Relaxed point defects in CaMgSe2 (R-3m)

Each is one defect in a periodic cell, named by the atoms that it adds and removes. Nearby atoms may have rearranged, and its site needn't be the most stable one. Unless it was free, the lattice is the bulk crystal's, which may come from another functional.

One Se vacancy (Ca12Mg12Se23, charge -2, atomic moments summing to 0.7 μB), relaxed in r2SCAN:
47
Lattice="-8.0684 2.3291 -6.5887 -2.0171 -8.152 -6.5887 -10.0854 1.1646 6.5887" pbc="T T T"
Mg -10.122 -3.95 -9.487
Se -5.934 -5.771 -8.399
Se -12.16 -2.278 -8.419
Se -7.967 -2.25 -8.399
Ca -12 -4.707 -6.798
Ca -8.084 -4.663 -6.728
Ca -14.109 -1.156 -6.585
Ca -10.075 -1.209 -6.641
Ca -8.082 2.325 -6.57
Ca -16.145 -4.667 -6.534
Se -8.085 -6.974 -4.822
Se -4.055 -6.989 -4.811
Se -18.189 -3.508 -4.754
Se -14.073 -3.5 -4.843
Se -10.084 -3.509 -4.82
Se -6.081 -3.508 -4.835
Se -12.069 0.022 -4.821
Se -8.082 -0.014 -4.812
Mg -4.031 -2.325 -3.352
Mg -14.117 -5.818 -3.338
Mg -10.074 -5.812 -3.299
Mg -6.08 -5.813 -3.314
Mg -8.076 -2.352 -3.314
Mg -16.108 -2.309 -3.305
Mg -12.084 -2.333 -3.323
Mg -14.118 1.187 -3.323
Mg -9.988 1.227 -3.149
Mg -6.452 1.359 -2.909
Se -12.093 -4.67 -1.781
Se -8.086 -4.664 -1.758
Se -10.109 -1.269 -1.788
Se -6.034 -1.237 -1.829
Se -2.005 -1.155 -1.804
Se -14.088 -1.141 -1.812
Se -16.148 2.351 -1.781
Se -12.212 2.367 -1.789
Ca -8.06 0.12 -0.211
Ca -4.068 0.035 -0.051
Ca -14.091 -3.471 0.026
Ca -16.106 0.018 0.025
Ca -12.06 0.029 -0.026
Ca -10.099 -3.488 0.054
Se -8.052 -2.281 1.744
Se -10.027 1.202 1.738
Se -12.095 -2.272 1.76
Se -14.071 1.148 1.761
Mg -10.082 -1.161 3.249

One Se vacancy (Ca12Mg12Se23, charge -1, atomic moments summing to 0.3 μB), loosely relaxed in r2SCAN:
47
Lattice="-8.0684 2.3291 -6.5887 -2.0171 -8.152 -6.5887 -10.0854 1.1646 6.5887" pbc="T T T"
Mg -10.117 -3.804 -9.583
Se -5.987 -5.787 -8.384
Se -12.161 -2.259 -8.394
Se -8.006 -2.285 -8.389
Ca -8.188 -4.721 -6.748
Ca -12.022 -4.624 -6.695
Ca -16.142 -4.668 -6.555
Ca -4.02 -4.65 -6.566
Ca -10.081 -1.189 -6.637
Ca -6.039 -1.152 -6.568
Se -6.104 -3.522 -4.859
Se -8.062 -6.979 -4.813
Se -4.03 -7.011 -4.794
Se -18.177 -3.503 -4.751
Se -14.09 -3.5 -4.833
Se -10.078 -3.488 -4.809
Se -12.097 0.004 -4.822
Se -8.089 0.013 -4.8
Mg -14.124 -5.817 -3.324
Mg -10.079 -5.815 -3.306
Mg -6.058 -5.795 -3.306
Mg -16.115 -2.314 -3.301
Mg -12.093 -2.322 -3.307
Mg -8.05 -2.343 -3.307
Mg -4.038 -2.327 -3.34
Mg -14.111 1.173 -3.307
Mg -10.079 1.168 -3.322
Mg -6.347 1.296 -2.997
Se -8.089 -4.666 -1.781
Se -12.088 -4.643 -1.793
Se -6.023 -1.241 -1.804
Se -14.093 -1.146 -1.795
Se -10.062 -1.145 -1.798
Se -1.987 -1.144 -1.802
Se -16.12 2.343 -1.793
Se -12.078 2.346 -1.799
Ca -8.004 0.057 -0.105
Ca -12.089 -6.977 0
Ca -10.099 -3.49 0.031
Ca -6.062 -3.496 -0.003
Ca -12.085 0.013 0.009
Ca -4.052 0.019 -0.045
Se -10.04 1.194 1.735
Se -12.101 -2.311 1.781
Se -8.061 -2.296 1.754
Se -14.105 1.16 1.781
Mg -10.084 -1.165 3.262

One Se vacancy (Ca12Mg12Se23, charge -3, atomic moments summing to 0.3 μB), loosely relaxed in r2SCAN:
47
Lattice="-8.0684 2.3291 -6.5887 -2.0171 -8.152 -6.5887 -10.0854 1.1646 6.5887" pbc="T T T"
Mg -10.132 -3.983 -9.393
Se -5.861 -5.731 -8.396
Se -12.238 -2.238 -8.425
Se -7.885 -2.205 -8.402
Ca -12 -4.685 -6.803
Ca -8.148 -4.695 -6.806
Ca -10.079 -1.275 -6.698
Ca -14.116 -1.157 -6.564
Ca -16.163 -4.66 -6.53
Ca -8.082 2.323 -6.548
Se -6.106 -3.521 -4.879
Se -8.091 -6.967 -4.825
Se -4.074 -7.005 -4.812
Se -18.177 -3.504 -4.753
Se -14.063 -3.504 -4.85
Se -10.084 -3.518 -4.818
Se -12.061 0.024 -4.83
Se -8.108 -0.032 -4.825
Mg -4.052 -2.335 -3.351
Mg -14.102 -5.817 -3.323
Mg -10.073 -5.81 -3.296
Mg -6.089 -5.798 -3.325
Mg -8.067 -2.366 -3.325
Mg -16.095 -2.304 -3.298
Mg -12.076 -2.327 -3.323
Mg -14.11 1.19 -3.324
Mg -9.97 1.23 -3.144
Mg -6.494 1.366 -2.826
Se -12.08 -4.676 -1.782
Se -8.099 -4.67 -1.769
Se -10.1 -1.283 -1.789
Se -6.037 -1.313 -1.834
Se -2.001 -1.154 -1.804
Se -14.062 -1.126 -1.804
Se -16.147 2.368 -1.783
Se -12.218 2.38 -1.793
Ca -8.046 0.116 -0.22
Ca -4.116 0.058 -0.099
Ca -14.073 -3.474 0.042
Ca -16.099 0.036 0.037
Ca -12.042 0.039 -0.027
Ca -10.103 -3.509 0.061
Se -8.051 -2.266 1.736
Se -10.024 1.204 1.743
Se -12.087 -2.261 1.767
Se -14.057 1.15 1.767
Mg -10.072 -1.148 3.263

One interstitial Se atom (Ca12Mg12Se25, charge -2), loosely relaxed in r2SCAN:
49
Lattice="-8.0684 2.3291 -6.5887 -2.0171 -8.152 -6.5887 -10.0854 1.1646 6.5887" pbc="T T T"
Mg -10 -3.424 -9.916
Se -10.176 -5.867 -8.426
Se -6.107 -5.81 -8.353
Se -12.066 -2.337 -8.402
Se -7.977 -2.385 -8.281
Ca -8.257 -4.764 -6.657
Ca -12.169 -4.695 -6.628
Ca -16.134 -4.646 -6.605
Ca -10.029 -1.21 -6.602
Ca -8.033 2.31 -6.549
Ca -6.03 -1.302 -6.417
Se -4.086 -2.686 -5.239
Se -14.116 -3.466 -4.855
Se -12.024 0.014 -4.887
Se -8.141 -7.103 -4.805
Se -4.041 -6.947 -4.816
Se -18.16 -3.527 -4.794
Se -10.297 -3.511 -4.83
Se -8.091 0 -4.777
Se -6.794 -3.759 -4.686
Mg -12.155 -2.311 -3.362
Mg -14.081 -5.772 -3.326
Mg -10.065 -5.847 -3.32
Mg -6.117 -5.83 -3.335
Mg -8.279 -2.353 -3.278
Mg -16.129 -2.304 -3.333
Mg -14.066 1.097 -3.342
Mg -10.121 1.165 -3.323
Mg -6.041 1.191 -3.317
Mg -3.985 -2.207 -2.912
Se -14.087 -1.175 -1.994
Se -12.053 -4.714 -1.811
Se -10.125 -1.176 -1.796
Se -6.077 -1.137 -1.779
Se -12.114 2.288 -1.813
Se -8.079 -4.729 -1.729
Se -1.959 -1.129 -1.728
Se -16.109 2.27 -1.742
Ca -14.106 -3.621 -0.186
Ca -9.971 -3.566 -0.038
Ca -5.999 -3.507 -0.045
Ca -8.113 -0.043 -0.012
Ca -4.048 0.03 0.016
Ca -12.17 -0.136 0.177
Se -7.898 -2.352 1.713
Se -10.052 1.168 1.787
Se -11.407 -2.481 1.918
Se -14.064 1.555 1.872
Mg -9.855 -1.186 3.35

One interstitial Se atom (Ca12Mg12Se25, charge -1, atomic moments summing to 0.6 μB), loosely relaxed in r2SCAN:
49
Lattice="-8.0684 2.3291 -6.5887 -2.0171 -8.152 -6.5887 -10.0854 1.1646 6.5887" pbc="T T T"
Mg -10.029 -3.423 -9.928
Se -10.172 -5.857 -8.441
Se -6.098 -5.831 -8.388
Se -12.065 -2.336 -8.366
Se -7.988 -2.352 -8.323
Ca -8.236 -4.753 -6.718
Ca -12.168 -4.695 -6.612
Ca -16.124 -4.634 -6.615
Ca -14.085 -1.183 -6.603
Ca -10.013 -1.207 -6.582
Ca -5.971 -1.287 -6.455
Ca -8.015 2.311 -6.541
Se -4.183 -2.923 -5.036
Se -12.039 0.014 -4.87
Se -8.133 -7.073 -4.816
Se -4.035 -6.941 -4.819
Se -18.145 -3.501 -4.799
Se -14.118 -3.469 -4.829
Se -10.236 -3.521 -4.83
Se -8.061 -0.004 -4.789
Se -6.742 -3.706 -4.744
Mg -14.089 -5.788 -3.35
Mg -12.128 -2.316 -3.359
Mg -10.059 -5.865 -3.332
Mg -6.09 -5.838 -3.327
Mg -16.131 -2.304 -3.327
Mg -8.248 -2.308 -3.263
Mg -14.083 1.119 -3.324
Mg -10.119 1.166 -3.323
Mg -6.045 1.186 -3.338
Mg -3.985 -2.173 -2.773
Se -14.086 -1.18 -1.926
Se -12.022 -4.729 -1.839
Se -8.054 -4.705 -1.766
Se -10.136 -1.163 -1.797
Se -6.091 -1.129 -1.753
Se -12.115 2.29 -1.81
Se -1.944 -1.118 -1.716
Se -16.105 2.279 -1.75
Ca -14.068 -3.664 -0.253
Ca -9.964 -3.555 -0.074
Ca -8.132 -0.029 0.001
Ca -4.041 0.049 0.041
Ca -12.23 -0.13 0.154
Se -7.939 -2.346 1.741
Se -11.511 -2.431 1.832
Se -10.084 1.154 1.78
Se -14.075 1.471 1.821
Mg -9.893 -1.171 3.335

One interstitial Ca atom (Ca13Mg12Se24, charge +2), loosely relaxed in r2SCAN:
49
Lattice="-8.0684 2.3291 -6.5887 -2.0171 -8.152 -6.5887 -10.0854 1.1646 6.5887" pbc="T T T"
Mg -10.052 -3.552 -9.925
Se -10.16 -5.886 -8.403
Se -6.061 -5.819 -8.367
Se -8.104 -2.397 -8.446
Se -12.107 -2.543 -8.33
Ca -16.139 -4.697 -6.689
Ca -6.103 -1.273 -6.693
Ca -12.146 -4.791 -6.606
Ca -8.171 -4.754 -6.645
Ca -10.127 -1.275 -6.627
Ca -14.089 -1.241 -6.614
Se -6.18 -3.654 -4.952
Se -18.139 -3.541 -4.87
Se -14.133 -3.548 -4.852
Se -8.133 -0.098 -4.899
Se -8.12 -7.052 -4.79
Se -3.974 -7.027 -4.789
Se -10.131 -3.59 -4.845
Se -12.105 -0.121 -4.794
Mg -13.659 -5.67 -3.463
Ca -4.034 -2.705 -3.464
Mg -6.505 1.306 -3.512
Mg -16.127 -2.351 -3.361
Mg -8.133 -2.445 -3.407
Mg -10.041 -5.893 -3.315
Mg -6.074 -5.922 -3.31
Mg -12.076 -2.379 -3.317
Mg -14.153 1.072 -3.284
Mg -10.123 1.07 -3.301
Mg -4.037 0.077 -2.608
Se -8.009 -4.7 -1.851
Se -12.006 -4.686 -1.798
Se -14.122 -1.259 -1.828
Se -10.025 -1.234 -1.845
Se -6.032 -1.157 -1.798
Se -2.03 -1.145 -1.788
Se -12.125 2.236 -1.839
Se -16.167 2.258 -1.825
Ca -14.081 -3.575 -0.057
Ca -9.971 -3.557 -0.082
Ca -12.063 -0.109 -0.11
Ca -8.058 -0.064 -0.026
Ca -4.025 -0.062 0.36
Se -11.96 -2.468 1.636
Se -14.131 1.1 1.57
Se -8.025 -2.403 1.74
Se -10.054 1.037 1.731
Mg -10.023 -1.274 3.21
Ca -10.067 1.126 6.542

One interstitial Mg atom (Ca12Mg13Se24, charge +2), relaxed in r2SCAN:
49
Lattice="-8.0684 2.3291 -6.5887 -2.0171 -8.152 -6.5887 -10.0854 1.1646 6.5887" pbc="T T T"
Mg -10.09 -3.542 -9.868
Se -10.105 -5.832 -8.382
Se -6.086 -5.806 -8.357
Se -12.093 -2.36 -8.369
Se -8.072 -2.367 -8.357
Ca -12.119 -4.662 -6.612
Ca -8.126 -4.692 -6.586
Ca -20.123 -4.63 -6.553
Ca -16.105 -4.625 -6.607
Ca -4.056 -4.646 -6.588
Ca -6.051 -1.191 -6.588
Ca -10.082 -1.204 -6.544
Se -8.119 -6.996 -4.805
Se -4.022 -6.96 -4.819
Se -18.133 -3.485 -4.795
Se -10.116 -3.534 -4.806
Se -6.121 -3.535 -4.839
Se -14.114 -3.448 -4.838
Se -12.086 0.009 -4.807
Se -8.038 -0.005 -4.819
Mg -10.047 1.187 -3.36
Mg -10.035 -5.793 -3.256
Mg -6.074 -5.844 -3.326
Mg -16.163 -2.347 -3.316
Mg -12.076 -2.316 -3.346
Mg -8.1 -2.338 -3.326
Mg -14.094 1.18 -3.346
Mg -6.097 1.186 -3.276
Mg -4.44 -2.555 -3.165
Mg -14.109 -5.38 -3.143
Se -10.039 -1.181 -1.85
Se -12.096 2.38 -1.85
Se -12.065 -4.617 -1.761
Se -8.04 -4.643 -1.794
Se -14.177 -1.197 -1.849
Se -6.079 -1.138 -1.777
Se -16.083 2.342 -1.76
Se -2.008 -1.154 -1.629
Ca -12.116 -0.006 -0.407
Ca -10.04 -3.484 -0.02
Ca -6.02 -3.478 -0.008
Ca -8.082 -0.01 -0.022
Ca -4.069 0.024 0.047
Se -8.021 -2.35 1.748
Se -12.098 -2.321 1.751
Se -14.109 1.155 1.754
Se -10.105 1.154 1.77
Mg -12.107 -0.009 2.564
Mg -9.687 -1.383 3.444

Se in place of one Ca atom (Ca11Mg12Se25, charge -2), loosely relaxed in r2SCAN:
48
Lattice="-8.0684 2.3291 -6.5887 -2.0171 -8.152 -6.5887 -10.0854 1.1646 6.5887" pbc="T T T"
Mg -10.061 -3.51 -9.93
Se -6.007 -5.824 -8.362
Se -8.1 -2.289 -8.38
Se -10.036 -5.776 -8.328
Se -12.061 -2.241 -8.313
Se -9.049 1.256 -6.859
Ca -16.231 -4.654 -6.607
Ca -8.015 -4.658 -6.591
Ca -3.987 -4.73 -6.583
Ca -12.077 -4.622 -6.619
Ca -6.211 -0.968 -6.604
Ca -10.055 -1.242 -6.441
Se -7.988 -6.996 -4.862
Se -14.127 -3.459 -4.862
Se -10.045 -3.552 -4.771
Se -6.058 -3.448 -4.829
Se -18.114 -3.484 -4.746
Se -12.107 -0.026 -4.712
Se -4.108 -6.852 -4.595
Se -8.018 -0.082 -4.479
Mg -14.036 -5.615 -3.374
Mg -4.148 -2.394 -3.354
Mg -10.1 -5.858 -3.299
Mg -6.066 -5.814 -3.276
Mg -16.179 -2.32 -3.302
Mg -14.096 1.176 -3.291
Mg -10.053 1.232 -3.279
Mg -6.009 1.209 -3.285
Mg -8.057 -2.356 -3.209
Mg -12.101 -2.339 -3.216
Se -2.091 -1.006 -2.375
Se -12.091 -4.61 -1.856
Se -16.023 2.329 -1.949
Se -8.028 -4.648 -1.778
Se -14.182 -1.17 -1.752
Se -10.09 -1.176 -1.707
Se -5.934 -1.149 -1.705
Se -12.094 2.335 -1.722
Ca -10.132 -3.587 -0.003
Ca -6.022 -3.452 0.02
Ca -3.73 -0.053 0.022
Ca -12.133 -0.006 0.006
Ca -8 0.011 -0.026
Se -12.107 -2.36 1.736
Se -8.082 -2.336 1.734
Se -14.165 1.185 1.723
Se -10.02 1.201 1.656
Mg -9.999 -1.127 3.234

Se in place of one Ca atom (Ca11Mg12Se25, charge -4), relaxed in r2SCAN:
48
Lattice="-8.0684 2.3291 -6.5887 -2.0171 -8.152 -6.5887 -10.0854 1.1646 6.5887" pbc="T T T"
Mg -10.1 -4.077 -10.532
Se -10.062 -5.812 -8.404
Se -5.926 -5.9 -8.275
Se -12.181 -2.258 -8.255
Se -7.963 -2.268 -8.285
Ca -10.011 -1.086 -6.657
Ca -3.785 -5.062 -6.55
Ca -16.301 -4.688 -6.571
Ca -12.109 -4.633 -6.641
Ca -7.975 -4.643 -6.645
Ca -6.069 -1.069 -6.55
Se -14.128 -3.474 -4.951
Se -9.998 -3.462 -4.971
Se -8.161 -6.967 -4.862
Se -6.018 -3.472 -4.806
Se -12.131 0.022 -4.817
Se -8.088 -0.06 -4.697
Se -4.554 -6.944 -4.402
Se -17.666 -3.445 -4.421
Mg -12.059 -2.2 -3.492
Mg -10.175 -5.853 -3.332
Mg -14.055 -5.818 -3.272
Mg -4.02 -2.425 -3.277
Mg -8.08 -2.289 -3.335
Mg -6.035 1.148 -3.327
Mg -14.17 1.191 -3.291
Mg -10.107 1.162 -3.269
Mg -15.931 -2.229 -3.153
Mg -6.245 -5.704 -3.13
Se -12.083 -4.34 -2.277
Se -2.078 -1.242 -1.946
Se -16.085 2.287 -1.909
Se -8.162 -4.627 -1.785
Se -10.097 -1.173 -1.767
Se -14.09 -1.17 -1.732
Se -6.026 -1.138 -1.741
Se -12.201 2.245 -1.62
Ca -10.34 -3.905 0.019
Ca -6.117 -3.463 0.002
Ca -8.085 -0.024 -0.034
Ca -3.846 -0.027 0.005
Ca -12.12 -0.116 0.057
Se -12.134 -6.14 0.278
Se -8.107 -2.331 1.732
Se -10.109 1.135 1.711
Se -12.079 -2.442 1.829
Se -14.114 1.146 1.798
Mg -10.063 -1.207 3.346

Se in place of one Ca atom (Ca11Mg12Se25, charge -1, atomic moments summing to 0.6 μB), relaxed in r2SCAN:
48
Lattice="-8.0684 2.3291 -6.5887 -2.0171 -8.152 -6.5887 -10.0854 1.1646 6.5887" pbc="T T T"
Mg -10.019 -3.498 -9.903
Se -6.003 -5.838 -8.358
Se -8.08 -2.261 -8.353
Se -10.043 -5.795 -8.347
Se -12.061 -2.275 -8.35
Se -9.123 1.567 -6.677
Ca -16.229 -4.655 -6.595
Ca -12.077 -4.629 -6.616
Ca -8.033 -4.646 -6.603
Ca -10.064 -1.145 -6.5
Se -14.126 -3.475 -4.863
Se -8.033 -6.982 -4.834
Se -10.054 -3.502 -4.815
Se -6.049 -3.493 -4.833
Se -18.106 -3.471 -4.737
Se -12.119 -0.018 -4.745
Se -4.068 -6.902 -4.625
Se -7.992 -0.073 -4.59
Mg -14.025 -5.655 -3.376
Mg -4.152 -2.406 -3.361
Mg -10.117 -5.849 -3.277
Mg -6.093 -5.824 -3.268
Mg -12.099 -2.355 -3.261
Mg -8.079 -2.384 -3.25
Mg -16.158 -2.326 -3.31
Mg -14.134 1.176 -3.279
Mg -5.997 1.228 -3.299
Mg -10.069 1.182 -3.249
Se -2.013 -1.078 -2.236
Se -12.085 -4.609 -1.86
Se -16.072 2.316 -1.883
Se -8.05 -4.657 -1.789
Se -14.147 -1.179 -1.772
Se -5.981 -1.161 -1.757
Se -10.076 -1.175 -1.749
Se -12.102 2.34 -1.748
Ca -14.059 -3.559 -0.009
Ca -10.124 -3.581 -0.005
Ca -6.034 -3.482 -0.005
Ca -12.104 -0.004 -0.007
Ca -8.02 0.004 -0.03
Ca -3.925 -0.016 0.05
Ca -16.168 0.09 -0.014
Se -8.061 -2.343 1.727
Se -10.027 1.19 1.683
Se -12.092 -2.331 1.77
Se -14.109 1.168 1.771
Mg -9.94 -1.153 3.211

Se in place of one Ca atom (Ca11Mg12Se25, charge -3, atomic moments summing to 0.6 μB), loosely relaxed in r2SCAN:
48
Lattice="-8.0684 2.3291 -6.5887 -2.0171 -8.152 -6.5887 -10.0854 1.1646 6.5887" pbc="T T T"
Mg -10.066 -3.602 -9.957
Se -5.972 -5.881 -8.352
Se -8.034 -2.33 -8.358
Se -10.04 -5.858 -8.305
Se -12.111 -2.289 -8.264
Se -2.543 -7.231 -6.562
Ca -3.933 -4.835 -6.587
Ca -16.242 -4.692 -6.561
Ca -12.101 -4.658 -6.599
Ca -7.984 -4.687 -6.619
Ca -10.007 -1.09 -6.624
Se -9.985 -3.469 -4.95
Se -14.143 -3.477 -4.918
Se -8.046 -7.005 -4.837
Se -6.026 -3.494 -4.809
Se -12.093 0.04 -4.812
Se -8.074 -0.037 -4.715
Se -17.956 -3.513 -4.566
Se -4.282 -6.942 -4.291
Mg -10.08 -5.864 -3.378
Mg -12.063 -2.194 -3.442
Mg -14.05 -5.887 -3.254
Mg -4.063 -2.4 -3.302
Mg -16.048 -2.339 -3.285
Mg -8.061 -2.281 -3.318
Mg -6.055 1.12 -3.306
Mg -14.175 1.182 -3.277
Mg -6.204 -5.779 -3.152
Mg -10.057 1.124 -3.219
Se -12.036 -4.435 -2.291
Se -2.089 -1.326 -2.019
Se -16.109 2.319 -1.875
Se -8.114 -4.642 -1.778
Se -14.134 -1.189 -1.782
Se -10.086 -1.2 -1.756
Se -5.984 -1.146 -1.742
Se -12.182 2.253 -1.64
Ca -10.371 -3.89 -0.025
Ca -6.072 -3.458 0
Ca -12.122 -0.093 0.023
Ca -8.034 -0.062 -0.005
Ca -3.561 0.045 0.026
Ca -16.183 0.08 -0.002
Se -8.112 -2.374 1.742
Se -10.078 1.108 1.703
Se -12.09 -2.425 1.767
Se -14.133 1.132 1.767
Mg -10.047 -1.182 3.302

Se in place of one Mg atom (Ca12Mg11Se25, charge +2), relaxed in r2SCAN:
48
Lattice="-8.0684 2.3291 -6.5887 -2.0171 -8.152 -6.5887 -10.0854 1.1646 6.5887" pbc="T T T"
Mg -10.093 -3.502 -9.875
Se -10.089 -5.825 -8.373
Se -6.032 -5.829 -8.36
Se -12.121 -2.322 -8.361
Se -8.065 -2.307 -8.358
Ca -12.132 -4.654 -6.631
Ca -8.059 -4.654 -6.633
Ca -10.094 -1.127 -6.63
Ca -16.124 -4.674 -6.53
Ca -4.077 -4.646 -6.531
Ca -14.096 -1.151 -6.533
Ca -6.061 -1.212 -6.53
Ca -8.098 2.313 -6.528
Se -8.133 -6.961 -4.754
Se -4.07 -6.993 -4.8
Se -10.092 -3.565 -4.756
Se -18.167 -3.501 -4.788
Se -14.115 -3.498 -4.787
Se -6.083 -3.516 -4.774
Se -12.095 0.004 -4.8
Se -8.089 -0.033 -4.802
Mg -14.179 -5.825 -3.29
Se -10.094 -5.828 -3.284
Mg -6.01 -5.833 -3.282
Mg -16.153 -2.338 -3.297
Mg -12.139 -2.285 -3.288
Mg -8.056 -2.291 -3.283
Mg -4.044 -2.335 -3.284
Mg -14.099 1.11 -3.287
Mg -10.084 1.165 -3.272
Mg -6.063 1.162 -3.287
Se -12.054 -4.696 -1.82
Se -8.134 -4.696 -1.823
Se -14.143 -1.177 -1.77
Se -10.104 -1.178 -1.786
Se -6.056 -1.184 -1.773
Se -2.004 -1.154 -1.799
Se -12.125 2.322 -1.785
Se -16.148 2.392 -1.818
Ca -12.14 -0.022 -0.039
Ca -8.08 -0.028 -0.043
Ca -4.008 -0.025 -0.04
Ca -10.092 -3.475 0.058
Se -12.116 -2.319 1.79
Se -8.068 -2.326 1.803
Se -14.118 1.146 1.789
Se -10.037 1.191 1.841
Mg -10.118 -1.213 3.3

Se in place of one Mg atom (Ca12Mg11Se25, charge -2), relaxed in r2SCAN:
48
Lattice="-8.0684 2.3291 -6.5887 -2.0171 -8.152 -6.5887 -10.0854 1.1646 6.5887" pbc="T T T"
Mg -10.063 -3.51 -9.908
Se -10.052 -5.805 -8.405
Se -6.074 -5.824 -8.353
Se -12.065 -2.258 -8.391
Se -8.061 -2.41 -8.335
Ca -16.146 -4.648 -6.659
Ca -12.101 -4.544 -6.691
Ca -6.061 -1.194 -6.55
Ca -14.089 -1.131 -6.55
Ca -10.053 -1.085 -6.6
Ca -4.084 -4.67 -6.531
Ca -8.137 -4.741 -6.427
Se -7.764 -7.109 -4.814
Se -3.966 -7.012 -4.779
Se -18.101 -3.471 -4.821
Se -14.1 -3.535 -4.805
Se -6.033 -3.483 -4.759
Se -9.905 -3.165 -4.778
Se -12.074 -0.033 -4.752
Se -8.025 0.063 -4.795
Se -10.841 -5.693 -4.58
Mg -6.071 -5.807 -3.263
Mg -16.114 -2.373 -3.303
Mg -12.036 -2.395 -3.27
Mg -4.01 -2.289 -3.298
Mg -14.135 1.202 -3.29
Mg -10.044 1.155 -3.29
Mg -6.037 1.181 -3.287
Mg -14.088 -5.798 -3.239
Mg -7.985 -2.302 -3.176
Se -14.165 -1.206 -1.814
Se -12.061 2.309 -1.755
Se -12.216 -4.567 -1.671
Se -7.952 -4.603 -1.713
Se -2.005 -1.172 -1.735
Se -10.022 -1.1 -1.722
Se -6.039 -1.108 -1.736
Se -16.111 2.205 -1.725
Ca -12.025 -6.947 -0.062
Ca -10.066 -3.492 -0.063
Ca -12.216 -0.08 -0.119
Ca -3.948 -0.038 0.002
Ca -8.072 0.172 0.221
Se -12.119 -2.379 1.797
Se -8.046 -2.355 1.801
Se -14.143 1.168 1.791
Se -10.461 0.676 1.886
Mg -9.984 -1.33 3.444

Se in place of one Mg atom (Ca12Mg11Se25, charge -4), loosely relaxed in r2SCAN:
48
Lattice="-8.0684 2.3291 -6.5887 -2.0171 -8.152 -6.5887 -10.0854 1.1646 6.5887" pbc="T T T"
Mg -10.058 -3.519 -9.892
Se -8.103 -2.474 -8.352
Se -11.971 -2.329 -8.366
Se -10.154 -5.861 -8.332
Se -6.195 -5.781 -8.35
Ca -16.324 -4.528 -6.931
Ca -10.007 -1.123 -6.616
Ca -12.119 -4.659 -6.509
Ca -8.184 -4.723 -6.484
Ca -4.193 -4.592 -6.457
Ca -6.072 -1.337 -6.458
Ca -13.923 -1.051 -6.428
Se -7.97 -7.096 -4.86
Se -14.217 -3.5 -4.885
Se -10.13 -3.353 -4.858
Se -3.991 -6.996 -4.796
Se -18.188 -3.516 -4.776
Se -8.053 0.039 -4.798
Se -11.996 0.06 -4.756
Se -6.112 -3.528 -4.737
Mg -14.141 -5.811 -3.386
Mg -6.073 -5.862 -3.277
Mg -16.174 -2.351 -3.303
Mg -12.137 -2.411 -3.298
Mg -8.113 -2.326 -3.276
Mg -4.027 -2.325 -3.268
Mg -14.209 1.178 -3.296
Mg -10.051 1.183 -3.297
Mg -6.059 1.2 -3.303
Se -10.04 -5.797 -2.127
Se -14.124 -1.164 -1.827
Se -10.074 -1.162 -1.792
Se -2.025 -1.169 -1.839
Se -5.987 -1.049 -1.777
Se -12.095 2.339 -1.79
Se -12.717 -4.408 -1.74
Se -7.453 -4.302 -1.699
Se -16.228 1.671 -1.733
Ca -11.899 -6.87 -0.408
Ca -10.067 -3.717 -0.34
Ca -12.146 -0.028 -0.05
Ca -3.958 0.046 -0.027
Ca -8.078 -0.016 0.078
Se -8.119 -2.411 1.706
Se -10.209 1.091 1.692
Se -14.138 1.176 1.75
Se -12.101 -2.353 1.753
Mg -10.084 -1.192 3.204

Se in place of one Mg atom (Ca12Mg11Se25, charge -1, atomic moments summing to 0.6 μB), relaxed in r2SCAN:
48
Lattice="-8.0684 2.3291 -6.5887 -2.0171 -8.152 -6.5887 -10.0854 1.1646 6.5887" pbc="T T T"
Mg -10.069 -3.499 -9.898
Se -10.062 -5.816 -8.402
Se -6.08 -5.812 -8.352
Se -12.062 -2.312 -8.364
Se -8.068 -2.388 -8.341
Ca -16.154 -4.648 -6.655
Ca -12.067 -4.637 -6.622
Ca -10.075 -1.085 -6.614
Ca -8.099 -4.702 -6.509
Ca -4.062 -4.661 -6.537
Ca -6.062 -1.186 -6.543
Ca -14.084 -1.15 -6.548
Se -7.835 -7.078 -4.808
Se -3.998 -6.997 -4.783
Se -18.117 -3.482 -4.807
Se -14.082 -3.538 -4.804
Se -6.037 -3.492 -4.763
Se -9.948 -3.197 -4.768
Se -12.091 -0.014 -4.756
Se -8.048 0.031 -4.786
Se -10.538 -5.769 -4.499
Mg -16.13 -2.352 -3.308
Mg -4.008 -2.316 -3.298
Mg -14.16 1.18 -3.257
Mg -10.066 1.162 -3.294
Mg -6.038 1.173 -3.301
Mg -14.157 -5.768 -3.2
Mg -6.052 -5.789 -3.231
Mg -12.098 -2.359 -3.232
Mg -7.981 -2.317 -3.175
Se -14.167 -1.196 -1.805
Se -2.009 -1.163 -1.753
Se -12.063 2.322 -1.755
Se -12.215 -4.587 -1.709
Se -7.956 -4.601 -1.718
Se -10.048 -1.118 -1.732
Se -6.026 -1.126 -1.75
Se -16.128 2.211 -1.726
Ca -12.034 -6.952 -0.051
Ca -10.077 -3.516 -0.064
Ca -12.206 -0.063 -0.107
Ca -3.964 -0.033 -0.005
Ca -8.048 0.075 0.08
Se -12.097 -2.348 1.798
Se -8.066 -2.336 1.79
Se -14.121 1.167 1.799
Se -10.398 0.845 1.871
Mg -10.014 -1.293 3.421
